Relaxed surfaces of TiN (Fm-3m)

Miller indices refer to the conventional cell with roughly a = 4.2 Å. A slab's termination, or an adsorbate's site, needn't be the most stable one. Unless it was free, the lattice is the bulk crystal's, which may come from another functional.

A (100) slab with H added as an adsorbate (HN25Ti25), relaxed in r2SCAN with the first 30 atoms held:
51
Lattice="2.9928 5.9855 0 -5.9855 2.9928 0 0 0 23.1648" pbc="T T F"
N -1.496 1.496 6.047
N -4.489 4.489 6.047
N -1.496 4.489 6.047
N 1.496 4.489 6.047
N -1.496 7.482 6.047
Ti 0 0 6.216
Ti -2.993 2.993 6.216
Ti 0 2.993 6.216
Ti -2.993 5.986 6.216
Ti 0 5.986 6.216
N 0 0 8.217
Ti -1.496 1.496 8.212
N -2.993 2.993 8.217
N 0 2.993 8.217
Ti -4.489 4.489 8.212
Ti -1.496 4.489 8.212
Ti 1.496 4.489 8.212
N -2.993 5.986 8.217
N 0 5.986 8.217
Ti -1.496 7.482 8.212
Ti 0 0 10.332
N -1.496 1.496 10.332
Ti -2.993 2.993 10.332
Ti 0 2.993 10.332
N -4.489 4.489 10.332
N -1.496 4.489 10.332
N 1.496 4.489 10.332
Ti -2.993 5.986 10.332
Ti 0 5.986 10.332
N -1.496 7.482 10.332
N 0 0 12.44
Ti -1.479 1.466 12.455
N -2.988 2.992 12.456
N 0.001 2.998 12.456
Ti -4.519 4.471 12.455
Ti -1.496 4.489 12.453
Ti 1.526 4.507 12.455
N -2.994 5.98 12.456
N -0.005 5.986 12.456
Ti -1.514 7.512 12.455
Ti -3 2.995 14.458
Ti -0.002 2.986 14.458
Ti -2.991 5.993 14.458
Ti 0.007 5.983 14.458
N -1.508 1.505 14.589
N -4.481 4.501 14.589
N -1.496 4.489 14.605
N 1.488 4.477 14.589
N -1.485 7.473 14.589
Ti 0 0 14.682
H 0 0 16.427

A (100) slab with H added as an adsorbate (HN25Ti25), relaxed in r2SCAN with the first 30 atoms held:
51
Lattice="2.9928 5.9855 0 -5.9855 2.9928 0 0 0 23.1648" pbc="T T F"
N -1.496 1.496 6.047
N -4.489 4.489 6.047
N -1.496 4.489 6.047
N 1.496 4.489 6.047
N -1.496 7.482 6.047
Ti 0 0 6.216
Ti -2.993 2.993 6.216
Ti 0 2.993 6.216
Ti -2.993 5.986 6.216
Ti 0 5.986 6.216
N 0 0 8.217
Ti -1.496 1.496 8.212
N -2.993 2.993 8.217
N 0 2.993 8.217
Ti -4.489 4.489 8.212
Ti -1.496 4.489 8.212
Ti 1.496 4.489 8.212
N -2.993 5.986 8.217
N 0 5.986 8.217
Ti -1.496 7.482 8.212
Ti 0 0 10.332
N -1.496 1.496 10.332
Ti -2.993 2.993 10.332
Ti 0 2.993 10.332
N -4.489 4.489 10.332
N -1.496 4.489 10.332
N 1.496 4.489 10.332
Ti -2.993 5.986 10.332
Ti 0 5.986 10.332
N -1.496 7.482 10.332
Ti -1.496 1.497 12.396
N -2.988 2.994 12.442
N 0.001 2.988 12.442
Ti -4.49 4.481 12.441
Ti -1.487 4.488 12.441
Ti 1.488 4.491 12.441
N -2.992 5.986 12.432
N -0.001 5.991 12.442
N 2.988 5.985 12.442
Ti -1.495 7.492 12.441
Ti 0.081 3.033 14.441
Ti -3.032 3.074 14.441
Ti -0.08 5.947 14.441
Ti -2.992 5.987 14.431
Ti -2.953 8.898 14.442
N -4.497 4.489 14.629
N -1.495 4.482 14.629
N 1.496 4.498 14.629
N -1.488 7.484 14.629
N -1.495 1.497 14.866
H -1.493 1.496 15.894
